Relaxed point defects in Sr2Hf3O8 (C2/m)

Each is one defect in a periodic cell, named by the atoms that it adds and removes. Nearby atoms may have rearranged, and its site needn't be the most stable one. Unless it was free, the lattice is the bulk crystal's, which may come from another functional.

One interstitial Co atom (CoHf15O40Sr10, charge +3), loosely relaxed in r2SCAN:
66
Lattice="-7.8533 -3.2577 5.1049 2.0821 -3.2577 10.1967 -5.9296 9.7732 0.0043" pbc="T T T"
Hf -0.028 0.014 0.014
O -1.222 1.732 0.462
O -5.6 3.164 2.108
O -5.617 6.533 2.327
Hf -6.88 4.955 2.563
Hf -6.913 8.074 2.573
O -2.192 3.268 2.832
O -8.176 6.497 2.811
O -2.262 0.092 3.023
Sr -4.141 3.278 4.285
Sr -10.092 6.481 4.329
O -0.49 -1.38 4.524
O -6.374 4.544 4.556
O -6.652 -1.539 4.665
O -6.637 1.525 4.668
Co -7.859 -0.001 5.116
Hf -1.858 0.04 5.13
Hf -7.833 3.242 5.116
O -3.259 -1.406 5.627
O -9.062 1.537 5.571
O -3.274 1.469 5.693
O -9.31 4.525 5.652
O -3.303 5.099 5.701
Sr -11.555 3.292 5.915
Sr -5.56 6.487 5.899
Sr -5.247 -0.002 5.99
O -7.501 0.004 7.075
O -7.538 -3.238 7.166
O -1.586 0.015 7.176
O -7.518 3.236 7.183
O -7.526 6.473 7.403
Hf -2.877 -1.757 7.628
Hf -8.818 4.934 7.645
Hf -8.81 -1.565 7.695
Hf -8.798 1.571 7.701
Hf -2.904 1.757 7.701
Hf -2.893 4.84 7.688
O -4.192 -3.285 7.759
O -4.184 3.3 7.931
O -10.125 3.179 8.122
O -4.195 6.534 8.149
O -4.194 -0.016 8.154
Sr -6.12 -3.272 9.306
Sr -0.531 0.001 9.34
Sr -6.149 3.285 9.433
O -8.285 -1.796 9.623
O -2.507 -1.469 9.637
O -8.408 4.671 9.632
O -2.522 1.402 9.704
O -8.332 1.838 9.651
Hf -3.927 -0.041 10.199
Hf -9.784 3.257 10.221
O -5.352 -1.463 10.811
O -5.291 1.382 10.805
O -11.235 4.678 10.785
O -5.337 5.228 10.777
Sr -1.643 -3.281 11.044
Sr -7.513 0.014 11.126
O -9.436 3.336 12.319
O -3.593 -3.27 12.491
Hf -4.836 -4.835 12.73
Hf -4.824 -1.692 12.738
O -9.442 0.026 12.675
O -6.096 -0.019 13.267
O -6.131 -3.263 13.36
O -10.252 1.988 14.787

One interstitial Co atom (CoHf15O40Sr10, charge -1), loosely relaxed in r2SCAN:
66
Lattice="-7.8533 -3.2577 5.1049 2.0821 -3.2577 10.1967 -5.9296 9.7732 0.0043" pbc="T T T"
Hf -5.928 9.747 0.015
O -1.43 1.357 0.546
O -5.606 3.167 2.048
O -5.584 6.525 2.4
Hf -6.844 4.912 2.569
Hf -6.935 8.051 2.565
O -2.308 3.1 2.687
O -8.183 6.464 2.756
O -2.284 -0.055 3.025
Co -3.914 6.213 3.018
Sr -4.192 3.317 4.212
Sr -10.132 6.539 4.274
O -0.532 -1.416 4.549
O -6.402 1.825 4.52
O -6.44 -1.85 4.577
O -6.435 4.637 4.555
Hf -1.931 0.013 5.095
Hf -7.801 3.218 5.125
Sr -11.322 3.243 5.536
O -3.363 -1.39 5.646
O -9.258 1.813 5.605
O -9.189 4.685 5.608
O -3.338 1.435 5.665
O -3.388 5.041 5.776
Sr -5.577 0.014 5.925
Sr -5.513 6.5 5.882
O -7.508 -3.28 7.18
O -1.578 -0.001 7.163
O -7.488 3.236 7.169
O -7.574 0.018 7.408
O -7.47 6.565 7.412
Hf -2.884 -1.712 7.628
Hf -8.775 -1.574 7.635
Hf -9.01 1.51 7.635
Hf -8.731 4.982 7.628
Hf -2.911 1.694 7.657
Hf -2.884 4.801 7.684
O -4.152 -3.263 7.835
O -4.178 3.237 7.972
O -10.02 3.392 8.021
O -4.221 -0.018 8.114
O -4.203 6.496 8.154
Sr -6.134 -3.321 9.343
Sr -0.232 -0.07 9.38
Sr -6.221 3.199 9.401
O -8.358 -1.854 9.636
O -2.451 -1.454 9.629
O -2.433 1.325 9.619
O -8.487 1.79 9.614
O -8.361 4.647 9.63
Hf -9.922 3.229 10.129
Hf -3.871 -0.049 10.195
O -5.307 -1.45 10.742
O -5.263 1.382 10.766
O -11.223 4.694 10.815
O -5.252 5.052 10.758
Sr -1.562 -3.293 11.011
Sr -7.501 -0.004 11.026
O -9.458 3.244 12.264
O -3.511 -3.284 12.53
O -9.422 -0.026 12.636
Hf -4.829 -1.744 12.744
Hf -4.797 -4.832 12.772
O -6.115 -3.291 13.006
O -6.107 -0.031 13.227
O -10.235 1.902 14.756

One interstitial Co atom (CoHf15O40Sr10, atomic moments summing to 1.1 μB), loosely relaxed in r2SCAN:
66
Lattice="-7.8533 -3.2577 5.1049 2.0821 -3.2577 10.1967 -5.9296 9.7732 0.0043" pbc="T T T"
Hf -5.941 9.751 0.017
O -1.443 1.375 0.562
O -5.616 3.219 2.057
O -5.652 6.489 2.34
Hf -6.954 4.91 2.549
Hf -6.952 8.062 2.561
O -2.245 3.227 2.744
O -8.232 6.488 2.74
O -2.296 -0.025 3.024
Co -3.977 6.499 2.955
Sr -4.209 3.275 4.227
Sr -10.158 6.533 4.294
O -0.55 -1.432 4.54
O -6.383 1.834 4.524
O -6.419 4.649 4.523
O -6.45 -1.862 4.576
Hf -1.931 0.001 5.104
Hf -7.775 3.226 5.123
Sr -11.28 3.217 5.438
O -3.361 -1.401 5.648
O -9.193 1.793 5.629
O -9.197 4.663 5.623
O -3.338 1.424 5.658
O -3.319 5.031 5.706
Sr -5.549 -0.015 5.903
Sr -5.512 6.502 5.882
O -7.538 -3.275 7.186
O -1.582 -0.019 7.165
O -7.475 3.229 7.179
O -7.497 -0.043 7.429
O -7.499 6.52 7.408
Hf -2.891 -1.72 7.633
Hf -8.784 1.492 7.643
Hf -8.783 4.984 7.627
Hf -8.813 -1.58 7.65
Hf -2.924 1.679 7.652
Hf -2.903 4.795 7.669
O -4.173 -3.271 7.837
O -4.19 3.236 7.925
O -4.22 -0.029 8.112
O -10.032 3.236 8.08
O -4.207 6.49 8.143
Sr -6.145 -3.32 9.355
Sr -0.228 -0.064 9.382
Sr -6.183 3.231 9.411
O -8.364 -1.867 9.639
O -2.46 -1.455 9.628
O -2.445 1.317 9.616
O -8.385 1.812 9.636
O -8.383 4.653 9.622
Hf -3.881 -0.049 10.196
Hf -9.839 3.239 10.193
O -5.3 -1.455 10.759
O -5.301 1.366 10.753
O -11.195 4.679 10.82
O -5.283 5.08 10.762
Sr -1.578 -3.284 11.004
Sr -7.523 -0.033 11.032
O -9.44 3.243 12.275
O -3.513 -3.28 12.546
Hf -4.82 -1.742 12.746
O -9.436 -0.032 12.664
Hf -4.81 -4.827 12.78
O -6.111 -3.28 13.011
O -6.131 -0.023 13.24
O -10.268 1.884 14.743

One interstitial Co atom (CoHf15O40Sr10, charge +2, atomic moments summing to 2.9 μB), loosely relaxed in r2SCAN:
66
Lattice="-7.8533 -3.2577 5.1049 2.0821 -3.2577 10.1967 -5.9296 9.7732 0.0043" pbc="T T T"
Hf -5.945 9.762 0.022
O -1.341 1.575 0.508
O -5.599 3.203 2.092
O -5.61 6.524 2.323
Hf -6.889 4.965 2.564
Hf -6.904 8.066 2.573
O -2.22 3.26 2.83
O -8.183 6.506 2.814
O -2.265 0.053 3.039
Sr -4.19 3.265 4.296
Sr -10.131 6.503 4.324
O -0.479 -1.393 4.537
O -6.556 -1.672 4.633
O -6.523 1.68 4.624
O -6.4 4.601 4.553
Co -7.859 -0.002 5.119
Hf -1.857 0.024 5.128
Hf -7.848 3.267 5.115
O -3.274 -1.41 5.643
O -9.161 1.669 5.605
O -3.282 1.448 5.683
O -9.298 4.593 5.663
O -3.319 5.101 5.689
Sr -11.515 3.27 5.918
Sr -5.558 6.496 5.913
Sr -5.269 -0.004 5.979
O -7.529 -3.245 7.175
O -7.517 -0.002 7.184
O -1.582 0.009 7.185
O -7.52 3.244 7.186
O -7.52 6.488 7.433
Hf -2.883 -1.749 7.642
Hf -8.821 -1.568 7.694
Hf -8.817 1.565 7.694
Hf -2.897 1.749 7.686
Hf -2.893 4.828 7.678
Hf -8.817 4.943 7.655
O -4.193 -3.275 7.797
O -4.191 3.283 7.899
O -4.198 -0.009 8.143
O -10.129 3.209 8.13
O -4.191 6.528 8.147
Sr -6.127 -3.269 9.334
Sr -0.513 0.004 9.349
Sr -6.153 3.276 9.419
O -8.3 -1.817 9.639
O -2.499 -1.449 9.645
O -8.392 4.671 9.644
O -2.507 1.41 9.685
O -8.342 1.84 9.652
Hf -3.924 -0.024 10.2
Hf -9.782 3.257 10.219
O -5.333 -1.442 10.795
O -5.301 1.392 10.792
O -11.221 4.674 10.787
O -5.311 5.17 10.78
Sr -1.592 -3.267 11.032
Sr -7.506 0.01 11.1
O -9.435 3.305 12.308
O -3.562 -3.261 12.499
O -9.44 0.017 12.636
Hf -4.817 -4.824 12.74
Hf -4.814 -1.691 12.74
O -6.118 -3.257 13.249
O -6.105 -0.014 13.259
O -10.265 1.921 14.775

One interstitial Co atom (CoHf15O40Sr10, charge +4, atomic moments summing to 1 μB), loosely relaxed in r2SCAN:
66
Lattice="-7.8533 -3.2577 5.1049 2.0821 -3.2577 10.1967 -5.9296 9.7732 0.0043" pbc="T T T"
O -1.201 1.776 0.445
O -5.605 3.151 2.111
O -5.616 6.535 2.328
Hf -6.878 4.962 2.562
Hf -6.915 8.068 2.574
O -2.177 3.269 2.819
O -8.177 6.496 2.809
O -2.259 0.105 3.021
Sr -4.107 3.293 4.279
Sr -10.07 6.467 4.333
O -0.484 -1.373 4.515
O -6.365 4.524 4.556
O -6.676 -1.498 4.685
O -6.663 1.481 4.687
Co -7.858 -0.001 5.119
Hf -1.843 0.041 5.144
Hf -7.828 3.254 5.119
O -3.242 -1.404 5.62
O -9.041 1.496 5.553
O -9.312 4.502 5.648
O -3.259 1.477 5.693
O -3.297 5.105 5.71
Sr -11.577 3.305 5.908
Sr -5.566 6.484 5.887
Sr -5.206 -0.001 5.978
O -7.496 0.002 7.004
O -7.548 -3.223 7.16
O -1.582 0.018 7.18
O -7.52 3.218 7.182
O -7.523 6.468 7.399
Hf -2.875 -1.766 7.626
Hf -8.812 4.935 7.641
O -4.19 -3.291 7.739
Hf -8.819 -1.582 7.72
Hf -8.802 1.586 7.727
Hf -2.907 1.768 7.703
Hf -2.898 4.833 7.692
O -4.19 3.305 7.933
O -4.199 -0.017 8.148
O -10.124 3.161 8.114
O -4.19 6.553 8.15
Sr -6.113 -3.275 9.289
Sr -0.576 0 9.351
Sr -6.146 3.287 9.445
O -8.272 -1.784 9.621
O -2.523 -1.478 9.636
O -8.413 4.666 9.623
O -2.539 1.404 9.709
O -8.329 1.829 9.657
Hf 2.047 -3.255 10.211
Hf -3.938 -0.041 10.184
Hf -9.782 3.256 10.217
O -5.361 -1.475 10.812
O -5.296 1.373 10.813
O -11.234 4.682 10.782
O -5.347 5.248 10.777
Sr -1.674 -3.295 11.049
Sr -7.519 0.015 11.144
O -9.442 3.352 12.322
O -3.604 -3.27 12.51
Hf -4.832 -4.845 12.708
Hf -4.815 -1.678 12.714
O -9.441 0.032 12.693
O -6.085 -0.035 13.274
O -6.139 -3.262 13.431
O -10.252 2.013 14.789

One interstitial Co atom (CoHf30O80Sr20, charge +1, atomic moments summing to 2 μB), relaxed in r2SCAN:
131
Lattice="-9.9354 -6.5154 -5.0918 -9.9354 6.5154 -5.0918 9.777 -3.2577 -10.2054" pbc="T T T"
O -9.756 -3.244 -18.324
Hf -5.198 -4.798 -17.875
O -6.43 -3.21 -17.639
Sr -2.704 -6.516 -16.2
Sr -8.389 -3.243 -16.105
Sr -2.439 0 -16.061
O -4.754 -5.1 -15.875
O -10.583 -1.83 -15.864
O -4.633 -1.416 -15.825
O -4.633 1.418 -15.824
Co -0.159 -6.522 -15.296
Hf -12.021 -3.244 -15.293
Hf -6.059 0.002 -15.265
O -1.548 -8.265 -14.789
O -1.547 -4.767 -14.789
O -7.557 -5.105 -14.731
O -1.59 -1.899 -14.74
O -13.437 -1.837 -14.737
O -7.486 -1.404 -14.728
O -1.593 1.898 -14.739
Sr -3.803 -3.291 -14.484
Sr -9.705 -0.002 -14.448
O -5.765 -6.516 -13.243
O -11.673 -3.252 -13.229
O 0.181 -3.272 -13.232
O -5.728 -0.001 -13.199
O 0.207 -6.516 -13.092
O -5.753 -3.269 -12.97
O -11.675 -0.009 -12.958
O 0.157 0 -13.017
Hf 4.738 -1.719 -12.783
Hf -1.128 -1.55 -12.752
Hf -1.131 1.549 -12.751
Hf -1.115 -8.064 -12.746
Hf -1.115 -4.967 -12.746
Hf -7.066 -4.803 -12.744
Hf -7.043 -1.717 -12.737
Hf -12.987 -1.542 -12.744
Hf -7.041 1.712 -12.728
O -2.399 -6.515 -12.505
O 3.505 -3.306 -12.546
O -8.355 -3.25 -12.523
O -14.276 0.01 -12.511
O -2.428 -0.002 -12.544
O -2.425 -3.291 -12.285
O -8.357 -0.007 -12.252
O 3.435 -0.002 -12.302
O -2.427 3.29 -12.287
O 3.568 -6.514 -12.244
Sr -4.389 -6.51 -11.017
Sr -10.325 -3.257 -11.033
Sr 1.548 -3.273 -11.011
Sr -16.226 0.032 -10.996
Sr -4.381 -0.007 -10.997
O -6.603 -5.098 -10.755
O -0.643 -4.687 -10.773
O -12.543 -1.854 -10.753
O -0.67 -1.856 -10.777
O 5.181 -1.418 -10.783
O -12.473 1.846 -10.75
O -0.674 1.856 -10.777
O -6.593 -1.421 -10.744
O -6.598 1.4 -10.736
Hf -8.016 -6.502 -10.191
Hf -2.078 -3.272 -10.198
Hf -8.008 -0.015 -10.188
Hf 3.766 -0.002 -10.219
O -15.397 -1.843 -9.656
O -3.496 1.857 -9.653
O -9.451 -5.087 -9.616
O 2.451 -5.108 -9.629
O -3.491 -4.676 -9.633
O -3.486 -1.861 -9.641
O -9.447 -1.429 -9.617
O 2.38 -1.415 -9.631
O -9.42 1.401 -9.612
O -15.275 1.842 -9.606
Sr -5.705 -3.264 -9.372
Sr 6.129 -3.224 -9.386
Sr -11.64 -0.015 -9.376
Sr 0.196 0.001 -9.389
Sr -5.713 3.264 -9.392
O -7.669 -6.484 -8.104
O -13.662 -3.259 -8.145
O -1.716 -3.264 -8.136
O -7.667 -0.033 -8.102
O -13.529 3.259 -8.087
O -7.695 -3.259 -7.884
O 4.184 -3.247 -7.857
O -1.746 0.009 -7.877
O -13.599 -0.048 -7.842
O -7.667 3.258 -7.845
Hf -3.028 -1.549 -7.653
Hf -3.053 1.545 -7.66
Hf -3.028 -4.971 -7.644
Hf -8.979 -4.808 -7.642
Hf -8.978 -1.71 -7.643
Hf 2.869 -1.71 -7.644
Hf -14.832 1.54 -7.606
Hf -8.963 1.708 -7.637
Hf -8.966 4.807 -7.637
O 1.587 -3.267 -7.42
O -4.343 -0.012 -7.44
O -10.251 3.256 -7.372
O -10.301 -3.258 -7.296
O -10.274 -0.015 -7.157
O 1.558 0.006 -7.161
O -4.366 3.258 -7.19
O -4.329 -3.258 -7.146
Sr -0.354 -3.26 -5.908
Sr -6.287 -0.034 -5.911
O -2.538 -1.843 -5.666
O 3.327 -1.398 -5.656
O -8.501 1.358 -5.65
O -2.61 1.85 -5.668
O -8.546 -5.008 -5.599
O -8.546 -1.509 -5.601
O -8.504 5.155 -5.649
Hf -9.936 -6.507 -5.091
Hf -3.925 -3.256 -5.078
Hf -9.935 -0.01 -5.092
Hf -4.035 3.256 -5.124
O -5.461 1.839 -4.565
O -5.34 -1.84 -4.514
O 0.511 -1.403 -4.52
Sr -1.707 0.015 -4.286
Sr -7.655 3.256 -4.328
Sr -7.39 -3.257 -4.19
O -3.663 0.047 -2.751
Hf -4.896 -1.539 -2.513
O -0.34 0.013 -2.065
